Relaxed structures from a DFT study of interstitial H near the interface of HfO2/SiO2 on Si0.75Ge0.25(001) strained to Si

They can include metastable forms and reference structures, such as a clean host or a free molecule. Learned potentials proposed many of the starting structures, and made any amorphous part.

A periodic cell (Ge22H5Hf33O130Si100, net moment 1 μB), relaxed in HSE06:
290
Lattice="10.8885 0 0 0 10.8885 0 1.0626 -0.3853 38.1647" pbc="T T T"
O 2.789 2.745 0.122
Si 1.967 6.759 0.14
O 2.496 8.3 0.077
O 8.248 8.158 0.169
Si 4.025 3.8 0.266
H 0.49 6.708 0.315
Si 3.788 9.284 0.318
Si 9.429 9.27 0.266
Si 1.542 1.729 0.357
Si 7.157 6.984 0.404
Si 7.449 1.801 0.522
Si 9.069 3.579 0.528
Ge 2.745 0.06 1.61
Ge 5.46 8.148 1.582
Si 8.447 0.049 1.667
Si 5.628 2.742 1.666
Si 3.028 5.436 1.683
Ge 10.88 2.735 1.78
Ge 8.231 5.404 1.777
Si 10.869 8.335 1.869
Si 4.225 1.367 2.992
Ge 1.468 4.192 3.026
Ge 6.905 9.595 2.95
Si 4.257 6.798 3.127
Si 9.665 6.784 3.105
Si 1.462 9.597 3.117
Si 9.696 1.288 3.213
Si 6.845 4.095 3.174
Si 5.541 0.024 4.403
Ge 2.846 2.731 4.397
Si 2.85 8.195 4.416
Ge 8.246 8.166 4.419
Si 8.28 2.718 4.457
Si 0.127 5.49 4.487
Si 5.566 5.475 4.546
Si 0.177 0.005 4.574
Si 6.906 1.363 5.771
Si 4.178 4.106 5.811
Si 9.659 4.092 5.828
Si 1.494 6.85 5.787
Si 4.215 9.546 5.813
Si 9.643 9.524 5.806
Si 1.511 1.403 5.887
Si 6.924 6.829 5.896
Si 2.895 0.047 7.203
Ge 8.279 0.013 7.173
Ge 5.54 2.715 7.161
Si 11.021 2.758 7.225
Ge 2.834 5.485 7.194
Si 8.331 5.477 7.205
Ge 10.986 8.149 7.189
Si 5.564 8.201 7.228
Si 4.228 1.374 8.615
Si 9.664 1.374 8.563
Si 1.474 4.124 8.595
Ge 6.925 4.116 8.565
Si 4.233 6.821 8.589
Si 9.652 6.801 8.627
Si 6.937 9.542 8.598
Ge 1.493 9.566 8.564
Si 10.967 0.004 9.934
Si 2.885 2.801 9.924
Si 5.625 0.036 9.964
Ge 8.287 2.704 9.979
Si 5.563 5.47 9.967
Si 11.029 5.464 9.985
Ge 2.883 8.181 9.988
Si 8.296 8.19 9.966
Si 1.49 1.398 11.144
Si 9.638 4.118 11.306
Si 6.92 6.833 11.301
Si 4.309 9.565 11.308
Si 6.937 1.347 11.426
Si 4.246 4.117 11.379
Si 1.492 6.817 11.363
Si 9.632 9.548 11.374
Ge 2.897 0.113 12.521
Ge 10.999 2.66 12.557
Si 2.922 5.543 12.72
Ge 8.271 5.482 12.705
Si 11.032 8.193 12.706
Si 8.279 -0.02 12.817
Si 5.598 2.738 12.781
Ge 5.626 8.195 12.765
Ge 1.511 4.074 13.891
Si 1.592 9.601 13.891
Si 4.231 1.33 14.086
Si 9.718 1.316 14.079
Si 9.683 6.852 14.087
Si 6.929 4.106 14.17
Si 4.188 6.911 14.201
Ge 6.985 9.522 14.365
Si 2.592 2.505 15.237
Si 10.861 5.213 15.229
Si 0.501 0.184 15.315
Si 8.659 2.97 15.318
Si 3.214 8.771 15.352
Si 5.003 10.417 15.403
Si 5.797 5.76 15.46
Si 8.205 7.832 15.641
O 1.513 1.391 15.748
O 9.757 4.107 15.787
O 7.014 6.755 15.899
H 0.736 5.82 16.338
O 3.041 3.304 16.575
O 8.133 2.197 16.658
O 11.159 10.255 16.723
H 5.236 -0.038 16.811
O 2.439 8.648 16.823
O 5.089 5.398 16.881
O 8.868 8.063 17.131
Si 1.25 9.365 17.682
Si 2.577 3.377 18.119
O 6.457 3.547 18.069
Si 7.843 2.717 18.159
O 1.056 3.975 18.227
O 10.023 5.909 18.168
Si 5.296 4.647 18.285
Si 9.769 7.495 18.362
O 11.194 8.252 18.377
O 9.214 3.468 18.635
O 2.668 1.897 18.732
O 3.81 4.209 18.796
Si 10.491 4.484 18.801
O 1.949 10.258 18.835
O 7.453 1.497 19.117
O 5.934 5.575 19.45
Si 2.063 0.751 19.674
O 9 7.738 19.795
O 0.566 1.266 20.048
O 6.676 10.065 20.125
Si 7.537 0.538 20.398
O 10.72 4.713 20.371
O 9.131 0.25 20.587
O 2.933 0.572 21.015
Si 6.394 5.185 20.955
Si 10.39 1.021 21.208
O 7.834 4.528 21.227
Si 9.205 7.979 21.385
Hf 6.014 8.787 21.451
O 5.294 4.156 21.587
O 6.397 6.655 21.66
O 7.084 1.198 21.79
O 3.262 5.755 21.816
O 10.375 8.93 21.759
Hf 9.719 4.45 21.981
O 4.171 8.222 22.028
O 10.037 2.402 22.054
O 9.329 6.564 22.227
O 7.866 8.555 22.207
O 2.872 3.141 22.322
Si 3.902 4.366 22.341
O 1.575 7.7 22.299
O 11.038 0.264 22.487
Si 3.034 7.184 22.519
O 5.421 10.255 22.727
Hf 3.161 1.025 22.923
O 11.294 4.794 23.295
Hf 0.715 9.228 23.278
O 2.61 9.952 23.433
Hf 7.596 6.628 23.483
Hf 6.597 0.836 23.677
O 4.913 1.931 23.728
O 1.602 1.805 23.859
O 3.858 4.599 23.994
O 6.492 4.997 23.967
Hf 10.455 1.529 24.103
O 8.874 4.855 24.1
O 8.425 1.972 24.155
O 3.368 7.207 24.19
O 5.899 7.599 24.199
Hf 1.864 3.817 24.314
Hf 4.461 9.186 24.276
O 11.485 7.819 24.809
Hf 10.451 6.021 24.874
O 8.758 7.432 24.931
O 10.666 10.599 24.887
O 6.248 10.14 25.039
Hf 5.066 5.905 25.13
O 3.741 0.315 25.214
Hf 7.521 3.597 25.163
O 11.029 3.054 25.403
O 1.402 5.472 25.597
O 6.599 1.662 25.679
Hf 4.563 2.174 25.859
O 2.739 2.992 26.026
O 5.609 3.995 26.074
Hf 2.177 7.306 26.154
O 3.734 8.759 26.176
O 6.738 6.244 26.466
O 3.78 6.017 26.643
O 8.641 9.755 26.671
O 9.82 5.983 26.753
Hf 6.855 -0.257 26.898
Hf 8.337 7.565 26.926
Hf 10.559 10.411 26.942
O 1.489 0.758 26.999
O 1.309 9.104 27.023
O 8.019 3.731 27.057
Hf 3.049 10.454 27.059
O 9.966 1.442 27.191
Hf 0.967 2.694 27.297
O 4.727 0.876 27.493
O 6.544 8.796 27.688
Hf 6.551 4.898 28.038
O 1.972 6.881 28.212
O 10.008 7.916 28.172
O 7.303 1.125 28.323
O 10.424 3.899 28.348
Hf 8.914 2.482 28.531
O 2.283 3.758 28.451
O 4.951 3.653 28.603
Hf 3.415 5.448 28.613
O 8.057 6.158 28.692
Hf 9.992 5.843 28.896
O 5.259 6.373 28.977
O 2.793 9.708 29.021
O 10.656 10.31 29.022
Hf 0.862 8.491 29.132
Hf 5.647 1.868 29.349
O 0.959 1.842 29.502
Hf 5.842 8.303 29.519
O 7.335 3.441 29.559
O 5.463 10.46 29.775
O 3.782 1.485 30.036
Hf 2.401 2.94 30.331
O 11.1 6.916 30.265
O 9.304 1.843 30.42
O 2.947 5.075 30.491
O 7.457 8.205 30.511
Hf 3.668 10.351 30.647
Hf 10.934 0.462 30.737
O 9.578 4.623 30.898
O 4.465 8.454 30.989
O 0.926 9.338 31.042
O 5.899 2.477 31.403
Hf 7.972 3.207 31.552
O 1.992 0.828 31.743
O 1.103 3.671 31.778
Si 10.622 4.469 32.108
Si 7.779 8.405 32.077
O 3.553 3.367 32.188
O 7.148 4.895 32.243
Hf 11.223 7.846 32.316
O 9.934 0.08 32.447
O 2.46 7.193 32.361
O 9.235 7.859 32.377
Hf 2.549 5.169 32.545
O 7.514 9.946 32.454
Si 4.867 2.589 32.669
O 7.862 1.684 32.799
O 11.282 5.786 32.752
O 3.288 9.821 32.797
O 6.569 7.579 32.876
O 4.293 1.11 33.037
Hf 4.147 7.926 33.031
Si 8.46 0.226 33.087
Si 2.797 0.444 33.126
O 4.815 5.932 33.059
O 9.829 3.546 33.217
Si 6.457 5.93 33.233
O 5.444 3.298 34.021
O 11.327 8.607 34.148
O 1.971 0.721 34.45
O 2.516 5.183 34.488
O 7.285 5.863 34.638
O 8.3 0.019 34.707
Si 10.028 3.368 34.876
O 3.546 7.628 34.891
O 11.55 2.822 35.224
O 8.836 2.44 35.406
O 9.683 4.836 35.433
O 3.513 2.471 35.503
Si 5.135 2.737 35.54
Si 2.652 6.414 35.512
O 9.437 7.366 35.465
O 6.222 1.511 35.62
Si 1.986 1.885 35.589
Si 8.572 6.013 35.628
Si 10.932 8.032 35.598
Si 7.83 1.195 35.709
O 1.175 6.926 35.971
O 5.476 3.672 36.832
O 3.348 5.775 36.829
O 10.924 9.097 36.856
O 1.861 1.199 37.048
O 7.909 5.947 37.107
O 8.102 0.766 37.232
H 5.379 9.363 37.174
H 10.633 3.617 37.373

A periodic cell (Ge44H9Hf66O260Si200, charge +1), relaxed in HSE06:
579
Lattice="10.8885 10.8885 0 -10.8885 10.8885 0 1.0626 -0.3853 38.1647" pbc="T T T"
O -8.054 13.644 0.118
O 2.837 13.648 0.105
Si 2.286 6.883 0.176
O -2.605 8.146 0.153
Si -1.493 9.317 0.214
Si -6.816 14.691 0.239
Si 4.037 14.748 0.232
O -2.58 19.025 0.152
Si -1.413 20.156 0.206
Si 1.591 1.729 0.342
Si -6.834 9.391 0.291
Si 4.072 9.412 0.316
Si 1.581 12.645 0.331
Si 1.989 17.949 0.293
Si -3.707 6.982 0.411
Si -3.682 17.868 0.403
Si -1.763 3.569 0.504
Si -3.4 12.699 0.496
Si 7.485 12.687 0.502
Si -1.759 14.46 0.501
H 0.783 7.274 0.743
Si 0.239 19.025 1.51
Ge -5.326 8.176 1.644
Ge 5.595 8.186 1.641
Ge -8.073 10.936 1.566
Si 8.506 10.937 1.641
Ge 2.823 10.97 1.556
Si -5.21 13.64 1.646
Si 5.666 13.665 1.624
Si 3.051 16.391 1.643
Ge -2.612 5.386 1.745
Si 3.128 5.427 1.715
Si 0.04 8.297 1.732
Si -2.425 10.957 1.672
Ge -2.592 16.277 1.747
Ge 0.047 2.742 1.765
Ge 0.054 13.648 1.773
Ge 1.509 4.199 3.017
Si -9.387 9.519 2.985
Ge -3.913 9.612 2.992
Si 1.564 9.556 3.026
Ge 7.015 9.622 2.987
Si -6.612 12.253 2.956
Si 4.293 12.27 2.957
Ge 1.541 15.104 3.007
Si -1.081 17.675 2.964
Si -6.576 6.798 3.12
Si -1.168 6.765 3.056
Si 4.353 6.819 3.135
Si -3.979 14.984 3.148
Si -1.138 1.288 3.186
Si -3.995 4.092 3.153
Si -1.128 12.184 3.183
Si -2.557 2.715 4.434
Si -7.994 8.199 4.381
Ge -2.546 8.177 4.408
Si 2.915 8.187 4.406
Si -5.302 10.933 4.403
Si 5.603 10.932 4.389
Ge -7.969 13.625 4.37
Si -2.552 13.603 4.439
Ge 2.918 13.625 4.367
Si 0.184 16.395 4.448
Ge -2.489 19.042 4.353
Si -5.262 5.473 4.528
Si 0.184 5.506 4.475
Si -10.643 10.843 4.482
Si 0.24 10.853 4.5
Si -5.238 16.358 4.537
Si 1.571 1.367 5.814
Si -1.177 4.088 5.8
Si 4.246 4.107 5.794
Si 7.039 6.834 5.836
Si 1.553 6.854 5.779
Si -6.628 9.545 5.784
Si -1.161 9.521 5.797
Si 9.731 9.518 5.781
Si 4.283 9.554 5.787
Si -3.926 12.259 5.762
Si 1.58 12.262 5.822
Si 6.964 12.259 5.763
Si -1.167 14.985 5.79
Si 4.241 14.992 5.796
Si 1.551 17.742 5.762
Si -3.889 6.822 5.86
Ge 8.345 10.89 7.142
Si 0.195 2.731 7.174
Si -2.499 5.47 7.19
Ge 2.896 5.478 7.177
Si -5.261 8.199 7.191
Ge 0.168 8.151 7.192
Si 5.652 8.195 7.179
Si -7.941 10.933 7.18
Ge -2.548 10.898 7.152
Si 2.953 10.931 7.182
Ge -5.288 13.609 7.156
Si 0.195 13.624 7.173
Ge 5.599 13.608 7.155
Si -2.491 16.359 7.186
Ge 2.888 16.37 7.17
Ge 0.169 19.038 7.181
Si -1.166 1.367 8.531
Si -1.164 12.262 8.534
Ge -3.908 4.119 8.557
Si 1.527 4.104 8.559
Si -6.593 6.816 8.557
Si -1.181 6.797 8.611
Si 4.309 6.82 8.55
Si -3.896 9.538 8.571
Si 6.998 9.539 8.57
Ge -9.337 9.57 8.555
Ge 1.557 9.572 8.559
Si -6.61 12.26 8.593
Si 4.282 12.26 8.596
Ge -3.904 15.011 8.553
Si 1.528 14.995 8.558
Si -1.176 17.688 8.607
Si 2.934 2.794 9.908
Si 8.348 8.185 9.949
Si -5.212 10.919 9.943
Si 0.131 10.896 9.921
Si 5.679 10.917 9.943
Si 11.018 10.893 9.921
Si 2.933 13.683 9.907
Si 0.194 5.447 9.96
Si -5.277 5.471 9.956
Si 5.616 5.472 9.955
Ge -7.942 8.175 9.967
Si -2.544 8.186 9.951
Ge 2.954 8.173 9.964
Ge -2.542 13.588 9.96
Ge 8.347 13.585 9.959
Si 0.194 16.336 9.96
Si 1.538 1.396 11.133
Si 1.539 12.286 11.134
Si -1.199 4.112 11.29
Si -3.92 6.832 11.287
Si 1.549 6.806 11.333
Si 6.971 6.833 11.287
Si -6.526 9.558 11.292
Si 4.365 9.558 11.293
Si -1.198 15.003 11.291
Si 1.546 17.695 11.337
Si 4.293 4.114 11.362
Si -1.209 9.546 11.356
Si 9.68 9.545 11.358
Si -3.901 12.231 11.405
Si 6.988 12.23 11.406
Si 4.292 15.002 11.364
Ge 0.158 2.656 12.549
Ge -7.945 10.994 12.507
Ge 2.945 10.993 12.507
Ge 0.158 13.546 12.55
Ge -2.573 5.477 12.691
Si 2.965 5.537 12.71
Si 0.192 8.181 12.683
Ge -2.573 16.366 12.692
Si 2.964 16.425 12.71
Si 0.19 19.069 12.686
Ge -5.214 8.192 12.755
Ge 5.676 8.191 12.756
Si -2.565 10.863 12.806
Si 8.323 10.862 12.807
Si -5.243 13.622 12.767
Si 5.645 13.621 12.767
Ge 1.552 4.075 13.885
Si -9.258 9.593 13.872
Si 1.631 9.592 13.871
Ge 1.551 14.963 13.886
Si -1.163 6.849 14.072
Si -6.617 12.22 14.072
Si -1.131 12.203 14.065
Si 4.272 12.219 14.072
Si 9.758 12.203 14.065
Si -1.164 17.738 14.075
Si -6.665 6.916 14.189
Si 4.224 6.916 14.189
Si -3.92 14.994 14.157
Si 6.968 14.993 14.156
Ge -3.865 9.521 14.354
Ge 7.024 9.521 14.355
Si 2.625 2.5 15.232
Si 0.007 5.21 15.224
Si 2.625 13.388 15.232
Si 0.007 16.098 15.226
Si 0.537 0.174 15.298
Si -2.196 2.966 15.314
Si -7.644 8.773 15.347
Si 3.244 8.772 15.347
Si 0.536 11.062 15.297
Si -2.196 13.854 15.315
Si -5.847 10.422 15.391
Si 5.041 10.421 15.392
Si -5.058 5.758 15.451
Si 5.83 5.758 15.452
Si -2.646 7.827 15.633
Si 8.242 7.827 15.634
O 1.549 1.379 15.73
O 1.549 12.266 15.73
O -1.094 4.101 15.777
O -1.094 14.989 15.779
O -3.834 6.745 15.886
O 7.054 6.746 15.888
H 0.769 5.819 16.333
H 0.769 16.706 16.335
O 3.052 3.295 16.576
O 8.154 13.086 16.649
O 3.052 14.183 16.576
O 0.296 10.242 16.699
O -2.735 13.086 16.65
O 0.297 21.131 16.7
O 2.466 8.648 16.815
H 5.281 10.85 16.799
H -5.606 10.851 16.798
O 2.467 19.537 16.816
O 5.114 5.396 16.867
O 5.114 16.286 16.868
O -1.995 8.066 17.122
O -1.995 18.955 17.123
Si 1.271 9.362 17.673
Si 1.272 20.251 17.674
Si 2.582 3.379 18.12
Si 2.582 14.267 18.119
O -4.425 14.427 18.055
O 6.465 14.429 18.053
O 1.062 3.979 18.228
O -0.851 5.911 18.163
Si -3.037 13.602 18.154
Si 7.852 13.602 18.152
O 1.062 14.868 18.228
O -0.851 16.799 18.163
Si 5.307 4.643 18.275
Si 5.307 15.532 18.275
Si -1.102 7.496 18.361
O 0.327 8.251 18.369
Si -1.101 18.385 18.362
O 0.327 19.139 18.369
O -1.67 3.472 18.629
O -1.671 14.361 18.63
O -8.223 12.792 18.742
O 2.663 12.791 18.742
O 3.818 4.215 18.783
Si -0.393 4.486 18.803
O -8.929 10.264 18.824
O 1.958 10.264 18.824
O 3.819 15.102 18.782
Si -0.393 15.374 18.803
O -3.428 12.383 19.113
O 7.459 12.383 19.11
O -4.951 5.566 19.446
O 5.94 5.567 19.445
Si -8.833 11.641 19.676
Si 2.053 11.64 19.675
O -1.876 7.741 19.791
O -1.875 18.63 19.791
O 0.551 1.256 20.042
O 0.549 12.144 20.042
O -4.232 10.071 20.128
O 6.659 10.07 20.124
O -0.18 4.713 20.374
Si -3.366 11.431 20.403
Si 7.524 11.43 20.399
O -0.179 15.601 20.375
O -1.775 11.138 20.603
O 9.116 11.138 20.599
Si -4.516 5.184 20.961
O -7.971 11.461 21.021
O 2.916 11.461 21.021
Si -4.515 16.072 20.959
Si -0.509 1.021 21.21
O -3.076 4.529 21.241
Si -0.51 11.91 21.211
O -3.075 15.418 21.241
Si -1.699 7.98 21.387
Hf 5.991 8.792 21.448
Si -1.697 18.869 21.387
Hf -4.899 8.792 21.451
O -5.621 15.048 21.589
O 5.267 15.048 21.592
O -4.522 6.655 21.662
O 6.368 6.655 21.66
O 3.238 5.759 21.824
O -0.539 8.939 21.773
O -3.83 12.094 21.79
O 7.06 12.094 21.787
O 3.239 16.647 21.829
O -0.537 19.827 21.774
Hf -1.188 4.455 21.984
O -6.741 8.226 22.044
O 4.149 8.226 22.039
Hf -1.187 15.343 21.985
O -0.866 2.405 22.052
O -0.865 13.293 22.054
O -1.58 6.567 22.23
O -3.047 8.552 22.198
O 7.843 8.552 22.198
O -1.579 17.455 22.23
O 2.845 3.146 22.326
Si 3.877 4.369 22.347
O 1.552 7.707 22.304
O 2.844 14.035 22.328
O 1.552 18.593 22.31
Si 3.878 15.256 22.352
O 0.145 0.272 22.49
Si 3.01 7.188 22.526
O 0.146 11.161 22.491
Si 3.01 18.075 22.532
O -5.48 10.253 22.734
O 5.408 10.254 22.729
Hf -7.76 11.921 22.93
Hf 3.128 11.922 22.93
O 0.38 4.801 23.304
Hf 0.694 9.233 23.285
O 0.38 15.689 23.305
Hf 0.694 20.122 23.289
O -8.299 9.958 23.442
O 2.59 9.957 23.44
Hf -3.322 6.629 23.484
Hf -3.32 17.517 23.482
Hf -4.317 11.731 23.68
Hf 6.572 11.732 23.675
O -6.005 12.819 23.731
O 4.884 12.821 23.728
O 1.577 1.817 23.874
O 1.577 12.705 23.876
O 3.833 4.6 24.002
O -4.427 5.003 23.985
O 3.833 15.485 24.007
O -4.426 15.89 23.981
Hf -0.46 1.539 24.103
O -2.043 4.858 24.103
Hf -0.459 12.428 24.105
O -2.042 15.748 24.103
O 3.341 7.209 24.199
O -5.016 7.601 24.208
O 5.873 7.601 24.205
O -2.49 12.868 24.159
O 8.398 12.867 24.158
O 3.341 18.095 24.204
Hf 1.837 3.827 24.327
Hf -6.451 9.188 24.283
Hf 4.439 9.189 24.279
Hf 1.836 14.715 24.33
O 0.566 7.825 24.815
O 0.567 18.714 24.819
Hf -0.471 6.028 24.882
O -2.168 7.433 24.939
O -0.253 10.609 24.891
O 10.637 10.609 24.891
Hf -0.47 16.917 24.882
O -2.167 18.323 24.937
O 6.215 10.15 25.045
Hf 5.035 5.911 25.142
O -4.675 10.148 25.05
Hf 5.033 16.8 25.148
O -7.182 11.214 25.229
O 3.706 11.217 25.223
Hf -3.397 14.49 25.171
Hf 7.493 14.49 25.172
O 0.108 3.06 25.411
O 0.109 13.948 25.415
O 1.368 5.48 25.609
O 1.368 16.367 25.611
O -4.321 12.559 25.684
O 6.567 12.56 25.681
Hf -6.358 13.07 25.863
Hf 4.53 13.074 25.859
O 2.707 3.002 26.042
O 2.706 13.891 26.047
O -5.311 14.891 26.089
O 5.579 14.89 26.092
Hf 2.147 7.313 26.16
O -7.186 8.767 26.183
O 3.701 8.769 26.179
Hf 2.149 18.198 26.167
O -4.196 6.261 26.487
O 6.695 6.259 26.484
O 3.746 6.022 26.658
O -2.283 9.759 26.676
O 8.607 9.761 26.674
O 3.747 16.908 26.668
O -1.107 5.99 26.761
O -1.108 16.877 26.76
Hf -2.592 7.572 26.936
Hf 8.297 7.572 26.933
Hf -0.365 10.421 26.942
Hf 10.525 10.421 26.943
Hf -4.067 10.634 26.91
Hf 6.826 10.64 26.901
O 1.455 0.766 27.016
O 1.275 9.114 27.028
O 1.453 11.656 27.016
O 1.276 20.002 27.031
O -2.907 3.745 27.068
Hf -7.872 10.462 27.068
Hf 3.016 10.466 27.061
O -2.908 14.631 27.068
O -0.961 1.45 27.199
O -0.962 12.337 27.2
Hf 0.93 2.703 27.305
Hf 0.933 13.594 27.311
O -6.199 11.779 27.507
O 4.685 11.785 27.503
O -4.381 8.812 27.722
O 6.502 8.816 27.707
Hf -4.383 4.911 28.052
Hf -4.381 15.797 28.05
O 1.931 6.888 28.22
O -0.916 7.924 28.177
O 1.932 17.778 28.224
O -0.918 18.812 28.175
O -3.63 12.017 28.338
O 7.257 12.021 28.335
O -0.505 3.905 28.358
O -0.507 14.793 28.358
O 2.24 3.769 28.469
Hf -2.019 13.377 28.534
Hf 8.87 13.378 28.534
O 2.237 14.665 28.478
Hf 3.373 5.457 28.63
O -5.983 14.557 28.625
O 4.903 14.563 28.628
Hf 3.374 16.35 28.649
O -2.866 6.163 28.703
O -2.868 17.052 28.702
Hf -0.934 5.85 28.897
Hf -0.936 16.738 28.897
O -5.674 6.388 29.005
O 5.21 6.389 28.995
O -8.121 9.702 29.032
O 2.766 9.708 29.025
O -0.269 10.318 29.026
O 10.616 10.318 29.026
Hf 0.828 8.502 29.13
Hf 0.826 19.389 29.131
Hf -5.294 12.759 29.354
Hf 5.592 12.764 29.351
O 0.917 1.854 29.518
Hf 5.771 8.325 29.53
O 0.917 12.747 29.521
Hf -5.109 8.32 29.552
O -3.595 14.339 29.566
O 7.292 14.341 29.565
O -5.484 10.465 29.803
O 5.401 10.474 29.796
O -7.156 12.379 30.058
O 3.729 12.389 30.055
Hf 2.357 2.951 30.346
O 0.168 6.931 30.274
O 0.168 17.816 30.27
O -1.628 12.742 30.427
O 9.261 12.746 30.425
Hf 2.354 13.85 30.357
O 2.893 5.094 30.516
O -3.497 8.203 30.54
O 7.38 8.214 30.522
O 2.889 15.985 30.535
Hf -7.277 10.348 30.676
Hf 3.606 10.362 30.666
Hf 0.002 11.362 30.736
Hf 10.888 11.361 30.738
O -1.352 4.63 30.916
O -1.349 15.518 30.914
O 4.415 8.472 31.037
O 0.903 9.348 31.042
O 0.898 20.234 31.041
O -6.469 8.466 31.057
O -5.03 13.364 31.406
O 5.853 13.372 31.402
Hf -2.96 14.11 31.552
Hf 7.924 14.113 31.55
O 1.945 0.832 31.76
O 1.067 3.677 31.806
O 1.95 11.722 31.758
O 1.063 14.562 31.823
Si -0.304 4.477 32.122
Si -3.169 8.406 32.104
Si 7.713 8.401 32.087
Si -0.306 15.369 32.125
O 3.515 3.378 32.208
O 3.511 14.267 32.219
O -3.809 15.794 32.243
O -3.807 4.91 32.25
Hf 0.277 7.851 32.294
Hf 0.269 18.739 32.292
O 2.407 7.204 32.396
O -1.707 7.859 32.385
O -1 10.968 32.443
O 9.877 10.972 32.436
O 2.399 18.089 32.419
O -1.721 18.724 32.356
O 7.462 9.942 32.479
O -3.423 9.95 32.481
Hf 2.516 5.178 32.572
Hf 2.512 16.063 32.61
Si -6.059 13.476 32.667
Si 4.83 13.479 32.67
O 0.352 5.799 32.76
O 3.227 9.83 32.849
O -3.063 12.587 32.806
O 7.816 12.586 32.799
O 0.351 16.686 32.771
O -4.37 7.584 32.919
O 6.504 7.578 32.897
O -7.666 9.828 32.856
O -6.64 12.003 33.049
O 4.253 12.003 33.048
O 4.735 5.937 33.086
Hf -6.829 7.938 33.118
Hf 4.077 7.943 33.073
Si -2.469 11.125 33.086
Si 8.409 11.124 33.083
Si -8.143 11.348 33.144
Si 2.75 11.35 33.143
O 4.747 16.834 33.113
O -1.096 3.564 33.24
Si 6.382 5.928 33.238
O -1.111 14.46 33.239
Si -4.495 5.935 33.252
O -5.465 14.187 34.013
O 5.427 14.191 34.011
O 0.366 8.637 34.128
O 0.297 19.587 34.091
O 1.927 0.762 34.467
O 2.419 5.195 34.537
O 1.923 11.657 34.46
O 2.441 16.077 34.575
O -3.669 5.843 34.661
O -2.611 10.934 34.711
O 8.259 10.936 34.708
O -3.706 16.728 34.659
Si -0.893 3.402 34.892
Si -0.905 14.305 34.892
O 3.456 7.607 34.953
O 3.419 18.487 34.978
O 0.62 13.757 35.241
O 0.629 2.857 35.252
O -1.241 4.874 35.449
O -2.087 13.368 35.435
O 8.807 13.362 35.431
O -1.268 15.776 35.441
O -1.625 18.334 35.411
O 3.49 2.511 35.51
Si 2.495 6.437 35.544
O -1.561 7.416 35.45
O 3.485 13.404 35.5
Si -5.775 13.651 35.532
Si 5.108 13.665 35.533
Si -0.13 19.008 35.522
Si 1.961 1.926 35.598
Si -2.377 6.031 35.63
Si -0.069 8.086 35.564
Si 1.955 12.827 35.587
Si -2.405 16.934 35.617
Si 2.443 17.326 35.593
Si -3.077 12.107 35.712
Si 7.805 12.11 35.714
O -4.688 12.429 35.658
O 6.196 12.444 35.666
O 0.938 17.854 35.885
O 1.029 6.97 35.996
O -0.05 9.181 36.807
O -5.433 14.623 36.807
O 5.435 14.65 36.795
O -0.079 20.076 36.779
O 3.042 5.785 36.954
O 1.86 12.129 37.048
O 1.871 1.226 37.056
O -3.016 5.966 37.123
O 2.842 16.751 37.067
O -3.031 16.87 37.117
H 5.75 9.56 37.24
O -2.779 11.651 37.227
O 8.103 11.653 37.227
H -5.117 9.585 37.254
H -0.201 14.509 37.349
H -0.2 3.635 37.359
O -6.885 7.913 37.985
O 3.967 7.937 38.041
